Relaxed structures from a DFT study of these cases:
- an O vacancy with added 2 H near the interface of amorphous HfO2 on amorphous InGaZn4O7
- an O vacancy near the interface of amorphous HfO2 on amorphous InGaZn4O7

They can include metastable forms and reference structures, such as a clean host or a free molecule. Learned potentials proposed many of the starting structures, and made any amorphous part.

A periodic cell (Ga11H2Hf40In11O156Zn44, charge +4), relaxed in r2SCAN:
264
Lattice="11 0 0 0 11 0 0 0 26.5684" pbc="T T T"
O 4.399 8.569 0.144
O 10.965 7.094 0.536
O 2.974 6.427 0.649
In 1.539 2.462 0.875
O 9.737 9.471 0.857
O 6.769 8.943 0.955
Zn 7.355 7.087 1.132
Zn 0.187 10.754 1.053
O 6.192 5.526 1.303
Zn 5.899 1.774 1.498
O 1.313 4.428 1.486
Zn 2.88 8.325 1.478
O 1.887 9.927 1.467
In 8.012 10.47 1.618
O 5.182 10.956 1.554
O 10.889 1.538 2.008
Zn 4.439 5.952 1.989
Zn 3.334 0.002 2.203
Zn 10.19 7.89 2.186
O 7.814 1.414 2.291
O 2.652 1.809 2.511
O 5.385 3.25 2.592
Zn 5.556 9.095 2.571
O 8.916 4.093 2.65
Zn 6.945 4.335 2.685
Ga 9.321 2.33 2.752
O 8.442 7.224 2.785
O 4.249 7.751 2.874
Zn 1.465 5.122 3.247
O 3.444 5.38 3.622
O 0.118 6.471 3.649
O 7.066 9.927 3.606
Zn 0.989 1.794 3.733
In 3.737 3.183 3.777
O 10.267 9.131 3.915
O 4.006 10.501 4.039
In 9.066 5.661 4.11
Zn 5.794 0.199 4.401
Zn 8.225 8.632 4.446
O 9.964 1.836 4.497
O 1.718 3.477 4.466
O 7.115 4.829 4.615
Ga 3.623 7.008 4.597
O 2.194 8.303 4.579
Zn 10.141 10.9 4.703
Ga 0.408 7.91 4.779
O 5.036 2.008 5.043
O 1.272 0.251 5.111
Ga 2.731 9.978 5.19
Zn 6.377 3.314 5.448
O 8.285 7.148 5.674
O 5.048 7.33 5.714
Zn 1.05 4.623 5.945
O 10.061 4.902 5.86
Zn 9.56 3.012 6.088
Zn 6.534 6.093 6.055
O 8.913 10.371 6.115
O 2.363 6.039 6.295
O 5.998 10.797 6.407
O 0.098 7.896 6.593
Ga 1.182 1.287 6.666
O 7.766 2.365 6.741
Zn 5.363 8.941 6.71
Zn 4.667 1.265 6.783
Ga 7.684 0.453 6.931
O 5.36 4.45 6.873
O 3.26 9.425 6.917
O 0.434 2.918 6.967
In 9.485 6.5 7.303
Zn 10.176 9.509 7.349
O 2.854 1.082 7.431
Zn 3.715 5.24 7.45
Zn 1.999 7.61 7.559
O 0.177 0.18 7.771
O 7.658 5.438 7.954
O 6.346 8.296 8.334
In 6.605 3.569 8.376
O 5.222 1.969 8.54
Ga 2.639 10.404 8.485
Zn 0.64 3.832 8.737
O 10.705 5.533 8.745
O 7.701 0.203 8.752
O 3.555 6.828 8.845
O 9.411 8.348 8.775
O 2.603 4.099 8.901
O 1.531 8.969 8.968
Zn 3.306 2.306 9.204
Zn 4.62 8.338 9.397
Ga 0.241 0.881 9.479
In 6.684 6.417 9.495
Zn 5.791 0.466 9.587
O 4.213 10.22 9.604
In 7.712 9.287 9.785
O 2.04 0.725 9.862
O 10.681 2.55 9.885
O 5.378 4.834 10.066
In 10.91 8.895 10.306
Zn 8.315 1.273 10.416
O 7.348 2.992 10.39
In 3.329 5.441 10.431
Ga 10.236 5.885 10.448
O 10.085 10.869 10.453
O 8.379 6.112 10.814
O 6.115 7.955 10.844
O 3.978 2.095 11.098
O 6.931 10.944 11.131
O 0.473 7.055 11.184
Zn 5.535 3.272 11.34
Zn 8.355 4.239 11.451
O 8.929 8.829 11.526
In 3.356 10.993 11.505
O 10.335 4.524 11.744
Zn 10.728 2.606 11.832
O 1.583 9.83 11.955
O 2.269 4.585 12.087
O 3.69 6.884 12.059
Zn 2.113 8.001 12.085
Zn 9.301 10.572 12.276
O 9.077 1.54 12.442
Zn 8.142 7.336 12.434
Ga 5.148 7.95 12.445
Zn 2.668 2.644 12.483
O 4.668 9.713 12.602
Zn 0.676 5.589 12.854
Zn 6.314 10.786 12.959
O 0.897 1.807 13.183
O 5.001 3.957 13.159
O 7.99 4.177 13.388
O 3.683 0.933 13.516
O 6.39 6.995 13.477
Zn 1.018 10.829 13.571
Zn 3.368 5.108 13.679
O 6.466 1.639 13.774
Ga 8.146 2.334 13.819
O 9.452 6.678 13.762
O 1.422 7.312 13.765
Zn 6.281 5.075 13.956
O 10.153 9.97 13.968
Zn 10.709 8.058 14.272
O 7.068 9.475 14.261
O 2.828 3.183 14.479
O 0.162 4.624 14.56
Hf 4.726 2.324 14.691
Zn 3.989 10.344 14.678
Hf 9.207 5.086 14.887
O 4.391 8.383 14.898
Hf 0.924 2.847 15.058
O 1.98 10.061 15.101
O 9.285 2.85 15.24
Hf 8.682 9.964 15.373
O 3.04 5.884 15.464
Hf 2.498 7.824 15.463
Hf 6.412 7.797 15.503
O 7.3 5.658 15.605
O 5.044 3.901 16.023
O 7.782 0.579 16.14
O 4.845 0.808 16.069
O 8.433 8.115 16.116
O 0.273 1.349 16.244
O 0.521 8.007 16.166
O 1.765 3.518 16.83
O 9.852 5.795 16.848
H 10.779 5.505 16.879
O 10.056 10.006 16.852
O 5.359 6.696 16.959
O 6.01 9.22 16.959
Hf 1.149 10.355 17.004
Hf 9.055 1.832 17.11
Hf 3.366 4.759 17.149
O 2.814 8.862 17.258
Hf 6.552 4.88 17.405
O 7.701 3.27 17.515
Hf 5.984 0.189 17.582
Hf 10.078 7.946 17.565
O 2.165 0.686 18.043
Hf 4.485 8.102 18.146
O 10.329 3.507 18.176
Hf 1.111 2.268 18.447
O 2.972 6.327 18.355
O 10.355 1.038 18.525
O 4.935 4.385 18.505
O 7.758 0.665 18.692
O 7.73 6.041 18.673
O 0.372 9.272 18.757
H 9.857 3.079 18.941
O 8.692 8.727 18.889
O 4.828 10.059 18.87
O 0.065 6.591 19.007
O 5.343 1.623 19.211
O 2.384 3.857 19.199
Hf 9.48 5.222 19.301
Hf 9.424 10.589 19.616
O 5.588 7.535 19.797
Hf 4.275 3.355 20.117
Hf 1.797 5.682 20.114
O 8.727 3.486 20.156
Hf 7.621 7.759 20.314
Hf 4.434 0.062 20.528
Hf 7.236 1.971 20.452
O 0.687 2.116 20.503
Hf 1.208 8.98 20.565
O 2.463 10.507 20.569
O 2.685 7.574 20.67
O 10.884 4.738 20.792
O 8.984 1.065 20.926
O 8.89 6.387 20.966
O 3.451 1.785 21.135
O 6.008 3.535 21.076
O 10.9 10.451 21.093
O 3.556 5.03 21.199
O 8.369 9.517 21.248
O 6.227 0.523 21.437
Hf 10.035 2.725 21.625
Hf 4.68 7.383 21.679
O 4.714 9.498 21.825
Hf 1.653 0.919 21.872
O 10.974 7.964 21.996
O 6.683 8.023 22.177
O 1.408 5.892 22.322
Hf 10.183 5.926 22.547
O 7.883 2.605 22.567
O 5.767 5.896 22.58
Hf 6.551 10.044 22.803
O 1.726 3.142 22.915
O 1.654 9.664 22.912
Hf 9.887 9.878 22.865
O 10.874 1.21 22.954
Hf 6.547 4.109 23.018
O 10.291 3.957 23.222
Hf 2.913 4.617 23.16
O 3.595 7.285 23.365
O 8.263 5.491 23.473
Hf 1.555 7.673 23.457
O 8.284 10.907 23.541
O 4.622 3.472 23.61
O 2.487 0.93 23.755
O 8.85 8.27 23.756
Hf 7.111 7.096 24.122
O 5.745 0.585 24.207
O 10.945 6.724 24.446
O 6.048 8.89 24.53
Hf 0.519 2.467 24.559
Hf 7.746 1.468 24.727
O 10.812 9.672 24.707
O 2.436 5.661 24.837
Hf 4.101 1.868 24.879
Zn 9.136 4.131 24.94
O 7.205 3.541 24.968
Hf 1.887 10.409 24.973
O 9.545 2.067 25.121
O 5.611 6.064 25.209
O 2.171 8.398 25.261
Hf 3.919 7.121 25.484
O 2.412 2.908 25.57
O 10.974 4.106 25.743
Hf 9.867 8.109 25.66
O 3.683 0.016 25.791
O 8.19 7.038 25.91
O 0.856 0.86 26.02
Hf 5.553 10.147 26.148
O 7.322 0.318 26.313
Zn 5.936 4.373 26.292
O 5.175 2.558 26.387
Hf 1.114 5.61 26.448

A periodic cell (Ga11H2Hf40In11O156Zn44, charge +4), relaxed in r2SCAN:
264
Lattice="11 0 0 0 11 0 0 0 26.5684" pbc="T T T"
O 4.346 8.473 0.188
O 10.926 7.045 0.498
O 2.925 6.347 0.644
O 9.706 9.418 0.84
In 1.455 2.405 0.911
O 6.694 8.903 1.025
Zn 7.328 7.067 1.104
Zn 0.145 10.69 1.099
O 6.165 5.505 1.298
Zn 5.872 1.738 1.511
O 1.152 4.38 1.451
Zn 2.828 8.239 1.487
O 1.853 9.858 1.466
In 7.981 10.424 1.595
O 5.128 10.925 1.581
O 10.835 1.472 2.046
Zn 4.41 5.934 1.988
Zn 10.165 7.839 2.152
Zn 3.279 10.954 2.218
O 7.784 1.37 2.271
O 2.607 1.768 2.53
O 5.378 3.213 2.622
O 8.886 4.057 2.661
Zn 6.918 4.326 2.686
Zn 5.506 9.063 2.651
Ga 9.274 2.292 2.772
O 8.42 7.19 2.77
O 4.199 7.711 2.907
Zn 1.431 5.102 3.187
O 3.402 5.346 3.612
O 0.103 6.474 3.634
O 7.04 9.917 3.626
Zn 0.948 1.774 3.76
In 3.703 3.157 3.77
O 10.229 9.13 3.907
In 9.057 5.639 4.1
O 3.996 10.483 4.054
Zn 5.779 0.206 4.414
O 1.678 3.47 4.445
Zn 8.206 8.602 4.41
O 9.926 1.823 4.52
O 7.101 4.826 4.614
Ga 3.57 6.967 4.63
O 2.166 8.305 4.602
Zn 10.105 10.887 4.721
Ga 0.377 7.92 4.767
O 1.257 0.244 5.137
O 5.008 2.009 5.063
Ga 2.719 9.971 5.208
Zn 6.348 3.32 5.447
O 8.277 7.143 5.666
O 5.026 7.332 5.715
Zn 1.054 4.635 5.917
O 10.063 4.908 5.855
Zn 6.523 6.107 6.033
Zn 9.557 3.02 6.097
O 8.916 10.381 6.162
O 2.381 6.053 6.272
O 5.999 10.809 6.424
O 0.09 7.909 6.593
Ga 1.178 1.297 6.68
Zn 5.372 8.945 6.695
Zn 4.667 1.267 6.806
O 7.759 2.379 6.753
O 5.371 4.484 6.881
O 3.261 9.438 6.936
Ga 7.683 0.465 6.956
O 0.443 2.938 6.963
In 9.493 6.512 7.29
Zn 10.188 9.524 7.385
O 2.852 1.102 7.453
Zn 3.722 5.268 7.462
Zn 1.993 7.645 7.555
O 0.174 0.208 7.796
O 7.693 5.448 7.968
O 6.369 8.326 8.325
In 6.625 3.595 8.369
O 5.233 2.003 8.548
Ga 2.647 10.431 8.504
Zn 0.653 3.864 8.724
O 10.753 5.587 8.725
O 7.701 0.235 8.785
O 3.538 6.877 8.843
O 9.425 8.38 8.824
O 2.616 4.137 8.905
O 1.521 9.011 8.97
Zn 3.317 2.343 9.205
Zn 4.638 8.376 9.369
Ga 0.254 0.914 9.497
In 6.72 6.456 9.485
Zn 5.798 0.507 9.611
O 4.224 10.256 9.618
In 7.73 9.323 9.82
O 2.053 0.761 9.893
O 10.692 2.588 9.874
O 5.376 4.907 10.062
In 10.932 8.952 10.348
Zn 8.332 1.34 10.419
O 7.368 3.064 10.396
In 3.322 5.504 10.434
Ga 10.283 5.946 10.427
O 10.096 10.916 10.488
O 8.424 6.184 10.806
O 6.119 7.995 10.82
O 4.011 2.147 11.094
O 6.943 0.022 11.172
O 0.498 7.112 11.206
Zn 5.55 3.362 11.323
Zn 8.402 4.312 11.448
In 3.371 0.03 11.525
O 8.934 8.889 11.592
O 10.385 4.574 11.703
Zn 10.787 2.666 11.82
O 1.597 9.852 11.975
O 2.276 4.667 12.089
O 3.716 6.903 12.134
Zn 2.127 8.021 12.157
Zn 9.287 10.651 12.309
O 9.116 1.632 12.424
Zn 2.701 2.736 12.428
Ga 5.185 7.986 12.426
Zn 8.225 7.335 12.471
O 4.669 9.726 12.605
Zn 0.634 5.64 12.894
Zn 6.286 10.842 12.969
O 0.965 1.846 13.161
O 5.085 4.008 13.169
O 8.069 4.314 13.383
O 3.81 0.969 13.51
O 6.446 7.108 13.493
Zn 1.037 10.875 13.567
Zn 3.392 5.223 13.684
Ga 8.235 2.509 13.77
O 9.516 6.673 13.807
O 1.383 7.36 13.831
Zn 6.362 5.162 13.935
O 6.599 1.679 13.965
O 10.143 10.072 14.025
Zn 10.665 8.138 14.272
O 2.897 3.264 14.385
O 7.023 9.654 14.361
O 0.195 4.612 14.574
Hf 4.749 2.404 14.69
Zn 4.028 10.414 14.739
Hf 1.028 2.89 15.045
O 4.383 8.444 14.976
Hf 9.286 5.181 15.1
O 2.027 10.143 15.102
H 7.069 1.09 15.325
O 9.215 2.939 15.299
Hf 8.686 10.012 15.429
O 3.048 5.958 15.517
Hf 2.494 7.916 15.503
Hf 6.434 7.864 15.542
O 7.309 5.715 15.615
O 5.11 3.923 16.049
O 8.509 8.177 16.047
O 7.586 0.75 16.123
O 4.855 0.875 16.093
O 0.282 1.378 16.163
O 0.369 8.386 16.162
O 1.984 3.434 16.768
Hf 1.011 10.501 16.919
O 9.866 5.857 16.978
O 5.392 6.708 16.97
O 6.088 9.255 16.993
O 9.718 10.639 17.02
Hf 9.187 1.863 17.167
H 10.738 4.36 17.187
Hf 3.463 4.762 17.18
O 2.744 8.786 17.32
Hf 6.579 4.933 17.434
Hf 5.939 0.219 17.654
O 7.979 3.522 17.736
O 10.541 3.563 17.718
Hf 10.171 7.769 17.661
O 2.111 0.713 17.991
Hf 4.465 8.062 18.164
O 3.086 6.319 18.415
Hf 1.177 2.351 18.494
O 5.025 4.334 18.549
O 0.214 9.511 18.617
O 7.77 0.696 18.686
O 10.353 1.373 18.735
O 7.674 6.036 18.751
O 8.704 8.63 18.753
O 4.741 10.035 18.801
O 2.539 3.842 19.123
O 5.32 1.562 19.248
Hf 9.302 4.821 19.176
O 0.396 7.008 19.193
Hf 9.456 10.577 19.491
O 5.613 7.566 19.797
Hf 4.306 3.256 20.149
Hf 1.828 5.642 20.082
O 0.076 4.451 20.172
O 8.675 3.404 20.338
Hf 7.708 7.671 20.271
Hf 1.116 8.791 20.326
O 1.026 1.983 20.523
O 2.468 10.306 20.467
Hf 4.394 10.935 20.513
Hf 7.25 1.849 20.643
O 2.699 7.541 20.759
O 9.027 6.267 20.87
O 9.057 0.999 20.996
O 0.007 10.382 21.023
O 6.01 3.485 21.116
O 8.635 9.363 21.056
O 3.539 1.627 21.247
O 3.551 4.962 21.208
O 6.28 0.212 21.31
Hf 10.329 2.66 21.408
Hf 4.689 7.337 21.647
Hf 1.71 0.634 21.896
O 4.57 9.418 21.911
O 0.023 8.014 21.985
O 1.258 5.826 22.227
O 6.721 8.082 22.159
O 5.838 5.883 22.521
O 7.482 2.293 22.718
Hf 10.037 6.064 22.66
Hf 9.847 9.826 22.706
O 10.906 1.138 22.858
O 10.146 4.01 22.869
Hf 6.286 10.017 22.944
O 1.614 3.167 22.952
O 1.784 9.683 22.994
Hf 6.442 4.034 23.103
Hf 2.829 4.613 23.127
O 3.584 7.1 23.332
Hf 1.605 7.667 23.359
O 8.162 10.65 23.53
O 8.186 5.379 23.57
O 8.976 7.944 23.568
O 4.526 3.451 23.654
O 2.354 0.951 23.86
Hf 7.072 7.052 24.059
O 5.625 0.498 24.239
Hf 0.548 2.31 24.529
O 0.033 6.692 24.468
O 5.889 8.744 24.587
O 10.761 9.613 24.618
Hf 7.718 1.361 24.659
Zn 9.135 3.988 24.777
O 2.446 5.573 24.852
Hf 4.016 1.853 24.951
O 9.536 1.966 24.955
O 7.18 3.414 25.019
Hf 1.846 10.326 25.03
O 5.601 5.944 25.155
O 2.184 8.315 25.217
Hf 3.913 7.035 25.473
O 10.95 4.045 25.566
Hf 9.88 8.063 25.603
O 2.361 2.852 25.654
O 3.626 10.971 25.839
O 8.123 7.155 25.869
O 0.788 0.784 26.063
Hf 5.472 10.072 26.224
O 7.256 0.227 26.287
Zn 5.937 4.313 26.309
O 5.109 2.527 26.435
Hf 1.059 5.542 26.376

A periodic cell (Ga11H2Hf40In11O156Zn44, charge +4), relaxed in r2SCAN:
264
Lattice="11 0 0 0 11 0 0 0 26.5684" pbc="T T T"
O 4.39 8.6 0.124
O 10.954 7.123 0.536
O 2.968 6.445 0.632
In 1.519 2.496 0.874
O 6.76 8.968 0.946
O 9.72 9.497 0.868
Zn 7.343 7.115 1.133
Zn 0.155 10.789 1.062
O 6.184 5.552 1.31
Zn 2.87 8.353 1.446
O 1.888 9.968 1.376
Zn 5.9 1.801 1.484
O 1.284 4.459 1.478
In 7.992 10.5 1.61
O 5.184 10.982 1.55
O 10.877 1.561 2.02
Zn 4.424 5.977 1.968
Zn 3.327 0.03 2.165
Zn 10.175 7.909 2.181
O 7.801 1.435 2.307
O 2.644 1.831 2.499
O 5.393 3.262 2.604
O 8.914 4.112 2.649
Zn 5.543 9.125 2.557
Zn 6.943 4.359 2.683
Ga 9.31 2.349 2.762
O 8.432 7.24 2.79
O 4.234 7.778 2.851
Zn 1.462 5.143 3.238
O 3.441 5.4 3.609
O 0.113 6.487 3.647
O 7.059 9.941 3.605
Zn 0.985 1.812 3.73
In 3.734 3.199 3.766
O 10.265 9.149 3.912
O 4.002 10.524 4.01
In 9.07 5.674 4.108
Zn 5.789 0.224 4.387
Zn 8.216 8.637 4.433
O 9.956 1.848 4.504
O 1.718 3.494 4.456
O 7.121 4.839 4.617
Ga 3.627 7.034 4.568
O 2.193 8.32 4.564
Zn 10.134 10.914 4.703
Ga 0.408 7.928 4.77
O 5.029 2.027 5.049
O 1.279 0.267 5.098
Ga 2.738 9.994 5.169
Zn 6.376 3.327 5.444
O 8.288 7.16 5.678
O 5.052 7.344 5.69
Zn 1.052 4.635 5.936
O 10.064 4.911 5.857
Zn 6.539 6.112 6.041
Zn 9.562 3.023 6.09
O 8.925 10.381 6.128
O 2.364 6.043 6.292
O 6.005 10.813 6.397
O 0.108 7.906 6.584
Ga 1.196 1.299 6.654
O 7.769 2.371 6.748
Zn 5.383 8.953 6.685
Zn 4.68 1.276 6.787
Ga 7.689 0.457 6.934
O 5.39 4.474 6.885
O 3.275 9.442 6.892
O 0.442 2.924 6.952
In 9.506 6.509 7.297
O 2.866 1.097 7.432
Zn 3.729 5.248 7.421
Zn 10.19 9.511 7.354
Zn 1.994 7.61 7.552
O 0.213 0.171 7.757
O 7.708 5.42 7.971
O 6.382 8.296 8.297
In 6.638 3.567 8.377
Ga 2.648 10.409 8.457
O 5.24 1.978 8.551
Zn 0.643 3.829 8.723
O 10.765 5.563 8.724
O 7.704 0.203 8.759
O 3.563 6.839 8.814
O 9.445 8.348 8.786
O 2.614 4.079 8.898
O 1.548 8.981 8.958
Zn 3.332 2.298 9.208
Zn 4.65 8.345 9.346
Ga 0.245 0.875 9.46
In 6.734 6.404 9.495
Zn 5.796 0.462 9.595
O 4.217 10.225 9.583
O 10.631 2.535 9.819
In 7.739 9.277 9.776
O 2.045 0.735 9.865
O 5.389 4.838 10.07
In 10.955 8.906 10.334
Zn 8.342 1.286 10.405
O 7.385 3.01 10.414
In 3.329 5.464 10.388
Ga 10.286 5.903 10.429
O 10.093 10.867 10.448
O 8.429 6.119 10.826
O 6.106 7.936 10.781
O 4.038 2.033 11.134
O 6.948 10.964 11.138
O 0.486 7.076 11.208
Zn 5.566 3.29 11.323
Zn 8.409 4.256 11.493
O 8.917 8.825 11.532
In 3.31 10.935 11.483
O 10.396 4.512 11.676
Zn 10.749 2.594 11.771
O 2.285 4.597 12.032
O 1.586 9.777 12.012
O 3.722 6.8 12.094
Zn 2.118 7.939 12.189
Zn 2.623 2.689 12.299
Zn 9.322 10.569 12.274
Ga 5.204 7.846 12.395
O 9.137 1.539 12.481
Zn 8.297 7.288 12.499
O 4.671 9.6 12.51
Zn 0.633 5.486 12.919
Zn 6.33 10.694 12.924
O 1.007 1.769 12.979
O 5.131 3.894 13.21
O 8.105 4.203 13.433
O 6.492 7.002 13.452
O 3.811 0.727 13.582
Zn 3.428 5.113 13.6
Zn 0.964 10.833 13.712
Ga 8.253 2.406 13.835
O 1.466 7.123 13.819
Zn 6.409 5.08 13.924
O 9.502 6.619 13.901
O 10.123 9.845 13.933
O 6.639 1.516 13.975
O 2.911 3.112 14.315
Zn 10.798 8.001 14.303
O 7 9.522 14.336
Zn 3.875 9.988 14.399
O 0.084 4.4 14.516
Hf 4.738 2.185 14.558
O 4.371 8.17 14.854
Hf 1.074 2.721 14.972
O 2.001 9.718 15.01
Hf 9.286 5.113 15.191
H 7.164 0.915 15.391
Hf 8.721 9.902 15.382
O 9.107 2.838 15.461
O 3.1 5.699 15.451
Hf 6.362 7.808 15.498
O 0.6 0.906 15.612
Hf 2.473 7.633 15.597
O 7.202 5.612 15.66
O 4.984 3.745 16.143
O 8.354 8.111 16.117
O 7.701 0.578 16.175
O 0.519 7.815 16.206
O 4.98 1.121 16.259
H 5.218 3.049 16.783
O 1.802 3.312 16.774
O 10.098 9.876 16.773
Hf 1.169 10.329 16.932
O 9.631 5.831 17.029
O 5.332 6.758 17.02
O 5.881 9.257 16.96
Hf 3.245 4.696 17.216
O 2.81 8.888 17.272
Hf 8.905 2.102 17.382
Hf 6.532 5.132 17.582
Hf 10.069 7.836 17.587
Hf 5.931 0.209 17.695
O 7.478 3.381 17.808
O 2.05 0.726 17.99
O 10.302 3.461 18.058
O 2.842 6.354 18.23
Hf 4.456 8.176 18.199
O 10.369 0.951 18.293
Hf 1.001 2.301 18.517
O 4.862 4.431 18.524
O 7.734 0.716 18.692
O 7.71 6.096 18.838
O 0.34 9.295 18.755
O 8.681 8.754 18.877
O 4.777 10.087 18.95
O 0.078 6.631 19.09
O 2.341 3.891 19.16
Hf 9.542 5.086 19.179
O 5.302 1.649 19.272
Hf 9.461 10.586 19.586
O 5.595 7.557 19.81
Hf 1.751 5.715 20.092
Hf 4.23 3.365 20.152
O 8.654 3.588 20.281
Hf 7.675 7.75 20.338
Hf 7.224 2.035 20.504
O 0.7 2.063 20.511
Hf 1.196 8.977 20.52
Hf 4.42 0.093 20.611
O 2.719 7.603 20.593
O 2.459 10.501 20.578
O 10.938 4.667 20.702
O 9.023 1.134 20.832
O 8.971 6.413 20.972
O 5.951 3.573 21.1
O 10.917 10.475 21.077
O 3.423 1.798 21.2
O 3.508 5.03 21.195
O 8.421 9.551 21.249
O 6.256 0.515 21.436
Hf 10.069 2.771 21.559
Hf 4.686 7.435 21.682
Hf 1.632 0.865 21.923
O 4.705 9.527 21.887
O 10.981 8.037 22.016
O 6.7 8.055 22.176
O 1.365 5.945 22.291
Hf 10.173 5.947 22.53
O 7.78 2.569 22.602
O 5.748 5.938 22.58
Hf 6.581 10.058 22.816
O 1.678 3.183 22.912
Hf 9.904 9.921 22.861
O 10.842 1.211 22.952
Hf 6.517 4.147 23.036
O 1.652 9.74 22.957
Hf 2.872 4.652 23.148
O 10.252 3.982 23.176
O 3.558 7.316 23.347
O 8.244 5.516 23.483
Hf 1.527 7.723 23.47
O 8.29 10.94 23.545
O 4.587 3.52 23.622
O 2.429 0.986 23.813
O 8.831 8.32 23.771
Hf 7.109 7.125 24.129
O 5.727 0.607 24.214
O 10.919 6.76 24.442
Hf 0.498 2.483 24.549
O 6.039 8.911 24.532
Hf 7.728 1.512 24.703
O 10.807 9.7 24.727
O 2.403 5.708 24.818
Hf 4.078 1.913 24.891
Zn 9.121 4.171 24.923
O 7.183 3.579 24.977
Hf 1.872 10.439 25.038
O 9.525 2.113 25.111
O 5.598 6.091 25.207
O 2.152 8.42 25.276
Hf 3.906 7.15 25.465
O 2.392 2.957 25.578
O 10.959 4.145 25.712
Hf 9.85 8.141 25.66
O 3.679 0.065 25.81
O 8.179 7.056 25.917
O 0.822 0.907 26.04
Hf 5.547 10.184 26.131
O 7.305 0.362 26.311
Zn 5.923 4.409 26.295
O 5.148 2.602 26.398
Hf 1.096 5.638 26.435
